Relaxed structures from a DFT study of a free-standing 0.54 nm thick (010) film of TiSi (Pnma); 3 atomic layers

They can include metastable forms, forms that only their symmetry keeps from distorting, and reference structures, such as a clean host or a free molecule. Many lattices were held, and may come from another functional.

A film (6 Si and 6 Ti atoms), relaxed in PBEsol:
12
Lattice="4.9922 0 0 0 6.5106 0 0 0 18.6" pbc="T T F"
Si 3.083 0.266 7.377
Si 4.406 3.521 7.377
Ti 0.574 1.145 7.658
Ti 1.922 4.401 7.658
Ti 3.092 2.123 9.3
Si 0.677 2.997 9.3
Ti 4.396 5.378 9.3
Si 1.819 6.252 9.3
Ti 0.574 1.145 10.942
Ti 1.922 4.401 10.942
Si 3.083 0.266 11.223
Si 4.406 3.521 11.223

A film (6 Si and 6 Ti atoms), relaxed in r2SCAN:
12
Lattice="4.9922 0 0 0 6.5106 0 0 0 18.6" pbc="T T F"
Si 3.05 0.267 7.36
Si 4.438 3.522 7.36
Ti 0.547 1.148 7.649
Ti 1.949 4.403 7.649
Ti 3.11 2.11 9.3
Si 0.688 3.003 9.3
Ti 4.379 5.366 9.3
Si 1.808 6.258 9.3
Ti 0.547 1.148 10.951
Ti 1.949 4.403 10.951
Si 3.05 0.267 11.24
Si 4.438 3.522 11.24
